Relaxed structures from a DFT study of interstitial H next to interstitial H in Sc2O3 (Ia-3)

They can include metastable forms and reference structures, such as a clean host or a free molecule. Learned potentials proposed many of the starting structures, and made any amorphous part.

A periodic cell (H2O96Sc64, charge +2), relaxed in HSE06:
162
Lattice="0 9.8249 9.8249 -9.8249 -9.8249 0 0 -9.8249 9.8249" pbc="T T T"
O -1.534 -1.189 1.111
O -3.98 -3.253 1.279
O -6.083 -5.983 1.532
Sc -7.373 -7.377 2.456
Sc -4.593 -4.993 2.532
Sc -2.28 -2.532 2.539
Sc -0.329 0.016 2.452
O -3.636 -0.934 3.271
O -8.657 -8.755 3.399
O -6.08 -3.843 3.405
O -5.98 -8.303 3.749
O -3.843 -6.428 3.765
O -8.312 -6.079 3.847
O -1.043 -1.511 3.78
O -1.517 1.159 3.843
O -3.403 -3.706 3.862
Sc -9.819 -7.364 4.567
Sc -4.957 -2.493 4.621
Sc -7.363 -9.473 4.91
Sc -2.448 -5.266 4.943
Sc -7.388 -4.577 4.921
Sc -2.376 -0.312 5.015
Sc -9.801 -12.296 5.285
Sc -4.917 -7.376 5.278
O -8.31 -10.991 5.981
O -3.392 -8.658 5.988
O -6.429 -6.076 5.99
O -1.513 -3.745 5.984
O -3.822 -1.493 6.02
O -3.384 1.177 5.993
O -8.754 -8.309 6.082
O -1.074 -6.43 6.085
O -5.976 -3.396 6.08
O -1.068 3.398 6.08
O -8.657 -13.677 6.425
O -6.075 -8.753 6.431
O -3.747 -5.985 6.44
O -8.654 -3.844 6.424
O -1.152 -1.07 6.46
Sc -7.391 -12.293 7.341
Sc -4.545 -9.805 7.346
Sc -0.335 4.912 7.349
Sc -9.462 -9.817 7.376
Sc -7.368 -7.368 7.367
Sc -2.453 -7.368 7.381
Sc -5.263 -4.924 7.384
Sc -0.352 -4.921 7.379
Sc -7.376 -2.453 7.379
Sc -2.458 -2.47 7.38
Sc -4.565 0.008 7.373
Sc -2.459 2.46 7.368
O -8.659 -15.807 8.312
O -6.089 -10.885 8.282
O -1.167 -8.767 8.313
O -8.658 -5.988 8.308
O -3.748 -3.842 8.304
O -6.079 -1.07 8.299
O -1.163 1.079 8.306
O -1.064 6.422 8.649
O -6.445 -13.568 8.728
O -8.756 -11.345 8.658
O -3.391 -10.99 8.729
O -3.836 -8.317 8.686
O -5.977 -6.437 8.668
O -1.074 -3.398 8.659
O -8.759 -1.517 8.654
O -3.4 -1.163 8.74
O -3.846 1.524 8.66
O -8.304 -8.667 8.763
O -1.514 -6.083 8.761
O -6.432 -3.749 8.755
O -1.517 3.752 8.76
Sc -4.956 -12.243 9.312
Sc -9.823 -17.198 9.475
Sc -9.818 -7.376 9.472
Sc -4.914 -2.456 9.474
Sc -7.376 -15.091 9.823
Sc -7.397 -10.19 9.799
Sc -2.446 -9.487 9.812
Sc -7.373 -5.26 9.823
Sc -2.458 -4.566 9.827
Sc -7.361 -0.346 9.822
Sc -2.457 0.356 9.822
Sc -2.421 5.222 9.761
Sc -4.918 -7.361 10.174
Sc -9.811 -2.45 10.157
Sc -0.01 -2.46 10.176
Sc -4.918 2.463 10.177
O -8.305 -13.571 10.898
O -6.453 -8.666 10.886
O -3.403 -6.103 10.891
O -8.331 -3.744 10.888
O -1.511 -1.162 10.888
O -6.425 1.172 10.889
O -3.415 3.822 10.914
O -8.758 -16.255 10.991
O -5.937 -11.393 10.989
O -1.075 -8.322 10.991
O -8.765 -6.423 10.99
O -3.844 -3.406 10.987
O -5.982 -1.512 10.987
O -1.071 1.527 10.988
O -8.639 -10.893 11.344
O -6.086 -5.987 11.339
O -1.167 -3.847 11.338
O -8.663 -1.066 11.329
O -3.743 1.098 11.339
O -1.201 5.953 11.322
H -4.663 -12.447 11.442
O -3.745 -8.829 11.405
Sc -9.479 -14.745 12.276
Sc -7.404 -12.303 12.289
Sc -5.423 -9.763 12.258
Sc -7.399 -7.34 12.287
Sc -2.444 -7.347 12.287
Sc -9.467 -4.924 12.286
Sc -4.566 -4.912 12.281
Sc -7.367 -2.451 12.277
Sc -2.459 -2.457 12.277
Sc -5.26 0.006 12.279
Sc -0.354 0.003 12.28
Sc -2.443 2.462 12.278
H -3.305 -10.069 12.463
O -8.663 -8.757 13.223
O -1.167 -5.986 13.221
O -6.085 -3.844 13.213
O -3.745 -1.065 13.213
O -1.172 3.86 13.231
O -8.756 -13.223 13.57
O -6.013 -8.286 13.57
O -3.843 -6.433 13.571
O -8.767 -3.398 13.567
O -1.066 -1.511 13.566
O -6.38 -10.988 13.668
O -8.318 -6.075 13.666
O -3.399 -3.748 13.664
O -6.431 -1.163 13.662
O -1.522 1.175 13.661
Sc -4.913 -2.454 14.377
Sc -0.009 2.455 14.39
Sc -2.459 -5.26 14.735
Sc -7.363 -4.561 14.729
Sc -2.457 -0.351 14.726
Sc -7.381 -9.462 14.756
Sc -4.915 -7.358 15.089
Sc -0.001 -2.449 15.083
O -8.301 -10.992 15.8
O -6.429 -6.077 15.804
O -1.511 -3.746 15.8
O -8.757 -8.306 15.904
O -5.98 -3.396 15.898
O -3.84 -1.519 15.898
O -6.074 -8.75 16.249
O -1.163 -1.07 16.249
O -3.748 -5.973 16.257
Sc -9.472 -9.821 17.191
Sc -7.371 -7.368 17.199
Sc -5.276 -4.926 17.182
Sc -2.438 -2.45 17.169
O -3.751 -3.845 18.177
O -5.985 -6.422 18.488
O -8.309 -8.66 18.577

A periodic cell (H2O96Sc64), relaxed in HSE06:
162
Lattice="0 9.8249 9.8249 -9.8249 -9.8249 0 0 -9.8249 9.8249" pbc="T T T"
O -1.515 -1.168 1.068
O -3.839 -3.394 1.166
O -6.077 -5.976 1.518
Sc -7.367 -7.364 2.457
Sc -4.557 -4.912 2.457
Sc -2.455 -2.459 2.46
Sc -0.354 -0.001 2.458
O -8.659 -8.756 3.391
O -6.076 -3.844 3.401
O -3.747 -1.074 3.396
O -5.983 -8.303 3.747
O -3.842 -6.428 3.747
O -1.07 -1.519 3.747
O -8.311 -6.079 3.845
O -3.394 -3.747 3.844
O -1.519 1.162 3.842
Sc -4.915 -2.458 4.563
Sc 0 2.449 4.552
Sc -7.367 -9.472 4.912
Sc -2.454 -5.265 4.913
Sc -7.372 -4.562 4.911
Sc -2.458 -0.357 4.913
Sc -4.912 -7.366 5.265
Sc 0 -2.456 5.271
O -8.308 -10.99 5.983
O -3.394 -8.655 5.982
O -6.425 -6.076 5.984
O -1.517 -3.746 5.982
O -3.402 1.16 5.981
O -8.759 -8.313 6.073
O -1.068 -6.428 6.078
O -5.995 -3.387 6.091
O -3.846 -1.519 6.079
O -1.082 3.381 6.069
O -8.659 -13.667 6.435
O -6.076 -8.76 6.424
O -3.746 -5.979 6.43
O -8.678 -3.856 6.396
O -1.168 -1.067 6.429
Sc -0.386 4.874 7.337
Sc -7.369 -12.281 7.37
Sc -9.472 -9.829 7.368
Sc -4.56 -9.824 7.367
Sc -7.372 -7.378 7.364
Sc -2.457 -7.364 7.369
Sc -5.26 -4.911 7.376
Sc -0.353 -4.908 7.37
Sc -2.455 -2.456 7.371
Sc -7.377 -2.449 7.367
Sc -4.566 -0.005 7.369
Sc -2.47 2.445 7.368
O -8.66 -15.794 8.309
O -6.078 -10.893 8.309
O -1.168 -8.747 8.308
O -8.672 -6.032 8.282
O -3.732 -3.843 8.305
O -6.089 -1.075 8.307
O -1.17 1.067 8.307
H -8.888 -3.691 8.539
O -8.756 -11.346 8.66
O -3.842 -8.308 8.66
O -5.984 -6.44 8.664
O -1.067 -3.393 8.661
O -8.779 -1.42 8.671
O -3.85 1.514 8.659
O -1.524 3.748 8.745
O -1.115 6.446 8.653
O -6.432 -13.569 8.757
O -3.398 -10.988 8.754
O -8.308 -8.674 8.755
O -1.517 -6.074 8.756
O -6.374 -3.76 8.782
O -3.397 -1.163 8.755
H -8.334 -3.579 9.017
Sc -9.824 -17.184 9.474
Sc -4.914 -12.28 9.471
Sc -4.906 -2.454 9.481
Sc 0 2.446 9.462
Sc -7.369 -15.087 9.825
Sc -7.369 -10.183 9.825
Sc -2.454 -9.472 9.821
Sc -7.353 -5.309 9.84
Sc -2.454 -4.559 9.824
Sc -7.374 -0.334 9.826
Sc -2.459 0.353 9.827
Sc -2.461 5.272 9.819
Sc -4.907 -7.379 10.181
Sc 0.001 -2.456 10.179
Sc -4.913 2.462 10.179
Sc -0.008 7.381 10.186
O -8.308 -13.571 10.894
O -6.429 -8.665 10.896
O -3.396 -6.08 10.893
O -1.518 -1.165 10.893
O -6.428 1.175 10.897
O -3.394 3.75 10.893
O -8.756 -16.25 10.993
O -5.981 -11.345 10.993
O -1.068 -8.31 10.99
O -8.75 -6.435 10.983
O -8.262 -3.761 10.968
O -3.842 -3.397 10.993
O -5.981 -1.504 10.993
O -1.07 1.516 10.989
O -8.66 -10.894 11.343
O -3.745 -8.762 11.341
O -6.074 -5.996 11.346
O -1.165 -3.843 11.342
O -8.662 -1.075 11.347
O -3.746 1.073 11.342
O -1.15 5.987 11.334
Sc -9.473 -14.736 12.281
Sc -7.37 -12.283 12.282
Sc -5.266 -9.831 12.282
Sc -7.369 -7.38 12.287
Sc -2.456 -7.371 12.278
Sc -9.459 -4.908 12.292
Sc -4.56 -4.912 12.281
Sc -7.362 -2.452 12.296
Sc -2.455 -2.456 12.281
Sc -5.263 0.004 12.283
Sc -0.355 0 12.28
Sc -2.454 2.46 12.279
O -8.66 -8.759 13.222
O -1.168 -5.985 13.217
O -6.072 -3.844 13.228
O -3.744 -1.069 13.218
O -1.164 3.846 13.221
O -8.757 -13.218 13.564
O -5.983 -8.314 13.574
O -3.848 -6.433 13.569
O -8.754 -3.393 13.591
O -1.07 -1.516 13.569
O -6.429 -10.993 13.671
O -8.305 -6.08 13.668
O -3.395 -3.749 13.665
O -6.419 -1.16 13.679
O -1.516 1.168 13.667
Sc -4.91 -2.455 14.386
Sc -0.001 2.458 14.383
Sc -7.369 -9.474 14.741
Sc -2.466 -5.272 14.728
Sc -7.367 -4.557 14.742
Sc -2.457 -0.35 14.736
Sc -4.917 -7.37 15.091
Sc -0.006 -2.459 15.086
O -8.306 -10.997 15.812
O -6.429 -6.077 15.805
O -1.527 -3.756 15.8
O -8.752 -8.302 15.898
O -5.981 -3.394 15.905
O -3.848 -1.51 15.899
O -1.168 -1.069 16.248
O -6.081 -8.756 16.256
O -3.751 -5.985 16.253
Sc -9.48 -9.804 17.192
Sc -7.371 -7.361 17.195
Sc -5.268 -4.911 17.194
Sc -2.465 -2.455 17.189
O -3.759 -3.843 18.131
O -5.98 -6.425 18.485
O -8.302 -8.626 18.584

A periodic cell (H2O96Sc64, charge +2), relaxed in DD-r2SCAN (23.5% exact exchange):
162
Lattice="0 9.7988 9.7988 -9.7988 -9.7988 0 0 -9.7988 9.7988" pbc="T T T"
O -1.535 -1.188 1.112
O -3.962 -3.25 1.273
O -6.069 -5.967 1.529
Sc -0.327 0.015 2.448
Sc -7.355 -7.358 2.45
Sc -4.583 -4.982 2.526
Sc -2.273 -2.53 2.536
O -3.631 -0.941 3.266
O -8.636 -8.732 3.392
O -6.062 -3.831 3.394
O -5.964 -8.281 3.74
O -3.833 -6.414 3.757
O -8.29 -6.064 3.838
O -1.041 -1.506 3.773
O -1.517 1.155 3.833
O -3.394 -3.699 3.851
Sc -9.794 -7.344 4.558
Sc -4.941 -2.483 4.608
Sc -7.344 -9.45 4.898
Sc -2.443 -5.252 4.931
Sc -7.367 -4.566 4.908
Sc -2.37 -0.31 5.004
Sc -9.775 -12.264 5.272
Sc -4.905 -7.357 5.264
O -8.287 -10.962 5.966
O -3.383 -8.635 5.973
O -6.413 -6.06 5.973
O -1.511 -3.735 5.968
O -3.812 -1.49 6.007
O -3.376 1.174 5.977
O -8.733 -8.286 6.067
O -1.071 -6.414 6.071
O -5.959 -3.387 6.064
O -1.066 3.388 6.066
O -8.635 -13.642 6.41
O -6.061 -8.731 6.416
O -3.737 -5.969 6.425
O -8.631 -3.835 6.409
O -1.149 -1.068 6.446
Sc -7.371 -12.26 7.324
Sc -4.536 -9.78 7.328
Sc -7.35 -7.348 7.349
Sc -0.334 4.898 7.332
Sc -9.439 -9.79 7.359
Sc -2.447 -7.349 7.362
Sc -5.248 -4.911 7.365
Sc -0.35 -4.908 7.36
Sc -2.452 -2.463 7.362
Sc -7.357 -2.447 7.36
Sc -4.556 0.008 7.355
Sc -2.453 2.454 7.351
O -8.637 -15.765 8.291
O -6.074 -10.855 8.261
O -1.165 -8.745 8.292
O -8.636 -5.971 8.287
O -3.738 -3.833 8.283
O -6.064 -1.067 8.278
O -1.161 1.075 8.284
O -8.734 -11.316 8.636
O -5.961 -6.42 8.645
O -1.07 -3.39 8.637
O -8.738 -1.514 8.632
O -3.837 1.52 8.638
O -1.063 6.406 8.628
O -6.429 -13.532 8.709
O -3.383 -10.962 8.71
O -8.282 -8.643 8.741
O -3.828 -8.295 8.663
O -1.511 -6.068 8.74
O -6.416 -3.738 8.733
O -3.391 -1.161 8.719
O -1.515 3.742 8.739
Sc -4.944 -12.211 9.293
Sc -9.793 -7.355 9.45
Sc -9.797 -17.153 9.453
Sc -4.902 -2.45 9.452
Sc -2.418 5.209 9.74
Sc -7.357 -15.049 9.799
Sc -7.377 -10.16 9.775
Sc -2.441 -9.465 9.788
Sc -7.354 -5.244 9.798
Sc -2.452 -4.556 9.802
Sc -7.342 -0.344 9.797
Sc -2.452 0.352 9.797
Sc -4.905 -7.342 10.146
Sc -0.01 -2.454 10.148
Sc -9.786 -2.445 10.13
Sc -4.905 2.455 10.149
O -8.283 -13.535 10.869
O -6.437 -8.643 10.858
O -3.394 -6.086 10.862
O -8.308 -3.734 10.86
O -1.508 -1.16 10.859
O -6.41 1.168 10.861
O -3.406 3.809 10.886
O -8.736 -16.213 10.964
O -5.92 -11.362 10.961
O -1.073 -8.3 10.963
O -8.742 -6.407 10.962
O -3.836 -3.397 10.959
O -5.966 -1.509 10.96
O -1.068 1.523 10.96
O -8.616 -10.863 11.315
O -6.071 -5.97 11.311
O -1.164 -3.838 11.31
O -8.642 -1.063 11.301
O -3.733 1.093 11.311
O -1.196 5.934 11.293
H -4.637 -12.426 11.418
O -3.736 -8.805 11.375
Sc -9.456 -14.706 12.245
Sc -5.405 -9.737 12.226
Sc -4.556 -4.899 12.249
Sc -2.453 -2.451 12.246
Sc -7.349 -2.445 12.246
Sc -5.245 0.005 12.248
Sc -0.351 0.003 12.248
Sc -2.436 2.454 12.247
Sc -7.384 -12.269 12.258
Sc -7.379 -7.321 12.255
Sc -2.439 -7.328 12.254
Sc -9.443 -4.912 12.254
H -3.289 -10.059 12.439
O -8.639 -8.735 13.188
O -1.165 -5.97 13.187
O -6.07 -3.834 13.179
O -3.735 -1.062 13.18
O -1.169 3.851 13.196
O -8.733 -13.188 13.535
O -5.995 -8.265 13.535
O -3.834 -6.417 13.536
O -8.746 -3.388 13.532
O -1.063 -1.508 13.531
O -6.364 -10.958 13.633
O -8.296 -6.059 13.632
O -3.39 -3.738 13.63
O -6.415 -1.16 13.628
O -1.518 1.172 13.627
Sc -4.901 -2.448 14.342
Sc -0.008 2.448 14.355
Sc -7.361 -9.44 14.718
Sc -2.453 -5.245 14.697
Sc -7.344 -4.551 14.692
Sc -2.451 -0.348 14.689
Sc -4.902 -7.339 15.049
Sc -0.002 -2.444 15.042
O -8.279 -10.964 15.758
O -6.413 -6.062 15.763
O -1.509 -3.736 15.76
O -8.734 -8.284 15.863
O -5.964 -3.386 15.859
O -3.832 -1.515 15.858
O -6.059 -8.728 16.207
O -3.738 -5.956 16.216
O -1.161 -1.067 16.208
Sc -9.45 -9.796 17.146
Sc -5.261 -4.913 17.138
Sc -2.433 -2.445 17.125
Sc -7.352 -7.348 17.154
O -3.742 -3.836 18.129
O -5.969 -6.406 18.44
O -8.287 -8.637 18.53

A periodic cell (H2O96Sc64), relaxed in DD-r2SCAN (23.5% exact exchange):
162
Lattice="0 9.7988 9.7988 -9.7988 -9.7988 0 0 -9.7988 9.7988" pbc="T T T"
O -1.512 -1.166 1.065
O -3.83 -3.385 1.164
O -6.062 -5.96 1.515
Sc -7.348 -7.345 2.451
Sc -4.548 -4.899 2.451
Sc -2.449 -2.453 2.453
Sc -0.351 -0.001 2.451
O -8.636 -8.734 3.382
O -6.061 -3.835 3.392
O -3.738 -1.071 3.387
O -5.967 -8.28 3.737
O -3.833 -6.412 3.737
O -1.067 -1.515 3.737
O -8.29 -6.063 3.836
O -3.385 -3.737 3.835
O -1.516 1.159 3.833
Sc -0.001 2.443 4.543
Sc -4.902 -2.452 4.553
Sc -7.348 -9.449 4.9
Sc -2.448 -5.25 4.9
Sc -7.353 -4.553 4.898
Sc -2.452 -0.354 4.9
Sc -4.899 -7.347 5.25
Sc 0 -2.45 5.255
O -8.286 -10.961 5.967
O -3.385 -8.633 5.965
O -6.409 -6.061 5.968
O -1.514 -3.736 5.966
O -3.393 1.157 5.964
O -8.737 -8.29 6.058
O -1.065 -6.412 6.063
O -5.978 -3.379 6.075
O -3.837 -1.516 6.063
O -1.08 3.372 6.053
O -8.636 -13.631 6.419
O -6.061 -8.738 6.407
O -3.736 -5.963 6.413
O -8.654 -3.847 6.381
O -1.165 -1.064 6.412
Sc -9.449 -9.803 7.349
Sc -4.55 -9.798 7.348
Sc -7.352 -7.359 7.344
Sc -2.451 -7.345 7.349
Sc -7.358 -2.444 7.349
Sc -4.556 -0.005 7.349
Sc -2.464 2.438 7.349
Sc -0.383 4.862 7.318
Sc -7.349 -12.248 7.351
Sc -5.244 -4.899 7.356
Sc -0.351 -4.896 7.351
Sc -2.449 -2.45 7.352
O -8.637 -15.753 8.287
O -6.062 -10.864 8.287
O -1.166 -8.725 8.286
O -8.649 -6.015 8.26
O -3.722 -3.834 8.283
O -6.073 -1.072 8.285
O -1.168 1.063 8.284
H -8.859 -3.698 8.519
O -8.734 -11.317 8.637
O -3.833 -8.286 8.636
O -5.968 -6.423 8.641
O -1.063 -3.384 8.638
O -8.756 -1.422 8.647
O -3.841 1.51 8.636
O -1.112 6.428 8.63
O -6.416 -13.533 8.735
O -3.39 -10.96 8.732
O -8.286 -8.65 8.733
O -1.514 -6.059 8.734
O -3.388 -1.16 8.732
O -1.521 3.737 8.723
O -6.357 -3.75 8.759
H -8.317 -3.572 8.993
Sc -4.902 -12.248 9.448
Sc -0.001 2.44 9.439
Sc 0.001 -7.341 9.451
Sc -4.893 -2.447 9.458
Sc -7.35 -15.045 9.799
Sc -7.35 -10.154 9.8
Sc -2.448 -9.45 9.795
Sc -7.336 -5.29 9.812
Sc -2.448 -4.549 9.799
Sc -7.354 -0.332 9.801
Sc -2.453 0.35 9.801
Sc -2.455 5.255 9.793
Sc -4.895 -7.359 10.152
Sc 0 -2.45 10.15
Sc -4.9 2.454 10.151
Sc -0.008 7.36 10.156
O -8.286 -13.535 10.865
O -6.413 -8.642 10.867
O -3.387 -6.065 10.863
O -8.24 -3.751 10.939
O -1.515 -1.163 10.863
O -6.412 1.172 10.868
O -3.385 3.739 10.864
O -8.734 -16.208 10.964
O -5.965 -11.316 10.964
O -1.065 -8.288 10.962
O -8.729 -6.418 10.955
O -3.832 -3.388 10.965
O -5.965 -1.502 10.965
O -1.067 1.512 10.961
O -8.637 -10.865 11.314
O -3.735 -8.74 11.312
O -6.06 -5.979 11.316
O -1.163 -3.834 11.313
O -8.639 -1.071 11.317
O -3.736 1.069 11.313
O -1.148 5.969 11.304
Sc -9.451 -14.697 12.248
Sc -7.351 -12.251 12.25
Sc -5.25 -9.805 12.25
Sc -2.45 -7.352 12.246
Sc -4.551 -4.899 12.248
Sc -2.449 -2.45 12.249
Sc -0.352 -0.001 12.247
Sc -2.447 2.453 12.247
Sc -7.35 -7.36 12.254
Sc -9.436 -4.896 12.259
Sc -7.343 -2.445 12.264
Sc -5.247 0.004 12.251
O -8.637 -8.737 13.186
O -1.166 -5.969 13.182
O -6.057 -3.835 13.193
O -3.734 -1.066 13.183
O -1.162 3.836 13.186
O -8.735 -13.183 13.528
O -5.967 -8.291 13.537
O -3.839 -6.417 13.532
O -1.067 -1.513 13.533
O -6.413 -10.964 13.636
O -8.283 -6.064 13.633
O -3.386 -3.739 13.63
O -8.732 -3.384 13.555
O -6.403 -1.157 13.643
O -1.513 1.164 13.632
Sc -4.897 -2.449 14.35
Sc -0.001 2.451 14.347
Sc -7.35 -9.452 14.702
Sc -2.46 -5.256 14.689
Sc -7.348 -4.547 14.703
Sc -2.451 -0.347 14.697
Sc -4.905 -7.351 15.049
Sc -0.006 -2.453 15.044
O -8.284 -10.969 15.77
O -6.413 -6.062 15.762
O -1.524 -3.746 15.758
O -8.73 -8.28 15.857
O -5.965 -3.385 15.864
O -3.839 -1.507 15.858
O -6.066 -8.734 16.214
O -3.741 -5.969 16.21
O -1.165 -1.066 16.206
Sc -9.457 -9.78 17.146
Sc -7.351 -7.342 17.149
Sc -5.253 -4.899 17.149
Sc -2.459 -2.449 17.144
O -3.749 -3.834 18.083
O -5.964 -6.409 18.436
O -8.28 -8.605 18.535

A periodic cell (H2O96Sc64, charge +2), relaxed in r2SCAN:
162
Lattice="0 9.8338 9.8338 -9.8338 -9.8338 0 0 -9.8338 9.8338" pbc="T T T"
O -1.539 -1.194 1.112
O -3.977 -3.262 1.277
O -6.092 -5.986 1.535
Sc -7.381 -7.384 2.459
Sc -4.598 -4.999 2.535
Sc -2.28 -2.54 2.546
Sc -0.33 0.015 2.456
O -3.644 -0.944 3.279
O -8.664 -8.766 3.403
O -6.087 -3.849 3.406
O -5.983 -8.31 3.752
O -3.849 -6.438 3.769
O -1.041 -1.512 3.784
O -8.319 -6.087 3.854
O -3.406 -3.711 3.87
O -1.522 1.161 3.85
Sc -9.829 -7.371 4.573
Sc -4.959 -2.491 4.623
Sc -7.37 -9.482 4.916
Sc -2.451 -5.271 4.948
Sc -7.394 -4.581 4.925
Sc -2.38 -0.314 5.021
Sc -9.81 -12.308 5.292
Sc -4.923 -7.383 5.285
O -8.316 -11.003 5.985
O -3.394 -8.664 5.992
O -6.437 -6.083 5.993
O -1.516 -3.747 5.989
O -3.828 -1.495 6.032
O -3.387 1.18 5.997
O -8.766 -8.315 6.091
O -1.073 -6.438 6.094
O -5.978 -3.397 6.087
O -1.067 3.399 6.089
O -8.664 -13.694 6.434
O -6.084 -8.764 6.44
O -3.749 -5.988 6.449
O -8.66 -3.851 6.432
O -1.155 -1.069 6.469
Sc -7.398 -12.304 7.349
Sc -9.471 -9.825 7.385
Sc -4.55 -9.815 7.355
Sc -7.376 -7.374 7.375
Sc -2.456 -7.375 7.389
Sc -5.268 -4.928 7.391
Sc -0.353 -4.926 7.387
Sc -7.383 -2.455 7.386
Sc -2.461 -2.473 7.389
Sc -4.57 0.008 7.381
Sc -2.463 2.462 7.376
Sc -0.336 4.917 7.358
O -8.666 -15.819 8.32
O -6.097 -10.893 8.29
O -1.17 -8.778 8.321
O -8.665 -5.99 8.316
O -3.75 -3.849 8.313
O -6.087 -1.069 8.307
O -1.167 1.078 8.314
O -6.454 -13.58 8.741
O -8.768 -11.357 8.665
O -3.393 -11.002 8.741
O -3.843 -8.324 8.693
O -5.98 -6.444 8.675
O -1.073 -3.401 8.667
O -8.77 -1.52 8.661
O -3.853 1.526 8.667
O -1.064 6.43 8.656
O -8.311 -8.672 8.775
O -1.517 -6.091 8.774
O -6.439 -3.75 8.766
O -3.403 -1.167 8.753
O -1.521 3.755 8.773
Sc -4.961 -12.255 9.325
Sc -9.832 -17.214 9.485
Sc -9.828 -7.382 9.482
Sc -4.919 -2.459 9.484
Sc -7.383 -15.104 9.834
Sc -7.403 -10.199 9.81
Sc -2.449 -9.498 9.823
Sc -7.38 -5.264 9.834
Sc -2.461 -4.571 9.838
Sc -7.368 -0.346 9.832
Sc -2.46 0.355 9.832
Sc -2.428 5.228 9.774
Sc -4.923 -7.369 10.184
Sc -9.822 -2.453 10.168
Sc -0.01 -2.462 10.186
Sc -4.922 2.464 10.188
O -8.313 -13.582 10.906
O -6.461 -8.672 10.895
O -3.405 -6.11 10.899
O -8.337 -3.745 10.897
O -1.514 -1.166 10.896
O -6.433 1.174 10.898
O -3.418 3.82 10.924
O -8.77 -16.271 11.004
O -5.942 -11.404 11
O -1.074 -8.329 11.004
O -8.776 -6.431 11.003
O -3.851 -3.408 11
O -5.985 -1.515 11.001
O -1.07 1.529 11.001
O -8.67 -1.064 11.342
O -1.201 5.952 11.334
O -8.646 -10.9 11.356
O -3.748 -8.838 11.416
O -6.094 -5.989 11.352
O -1.17 -3.854 11.351
O -3.745 1.095 11.352
H -4.658 -12.464 11.458
Sc -9.488 -14.758 12.288
Sc -7.411 -12.313 12.302
Sc -5.427 -9.772 12.27
Sc -2.447 -7.354 12.299
Sc -7.406 -7.347 12.299
Sc -9.475 -4.929 12.299
Sc -4.571 -4.916 12.293
Sc -7.375 -2.453 12.289
Sc -2.462 -2.46 12.29
Sc -5.265 0.005 12.292
Sc -0.354 0.003 12.292
Sc -2.445 2.463 12.29
H -3.306 -10.087 12.479
O -8.669 -8.768 13.235
O -1.171 -5.989 13.233
O -6.093 -3.85 13.225
O -3.747 -1.064 13.226
O -1.175 3.866 13.243
O -8.767 -13.235 13.581
O -6.015 -8.292 13.582
O -3.85 -6.44 13.583
O -8.778 -3.4 13.58
O -1.065 -1.514 13.578
O -6.389 -10.999 13.684
O -8.325 -6.083 13.683
O -3.401 -3.749 13.68
O -6.439 -1.166 13.678
O -1.525 1.177 13.677
Sc -4.918 -2.457 14.392
Sc -0.009 2.456 14.405
Sc -2.462 -5.265 14.75
Sc -7.37 -4.565 14.744
Sc -2.46 -0.351 14.741
Sc -7.388 -9.472 14.77
Sc -4.92 -7.365 15.104
Sc -0.002 -2.452 15.097
O -8.309 -11.004 15.813
O -6.437 -6.085 15.817
O -1.514 -3.747 15.813
O -8.768 -8.313 15.921
O -5.983 -3.398 15.916
O -3.848 -1.521 15.916
O -6.082 -8.761 16.266
O -3.75 -5.976 16.274
O -1.167 -1.069 16.267
Sc -9.482 -9.83 17.208
Sc -7.378 -7.375 17.216
Sc -5.282 -4.931 17.199
Sc -2.441 -2.453 17.186
O -3.755 -3.852 18.191
O -5.989 -6.43 18.504
O -8.316 -8.666 18.598
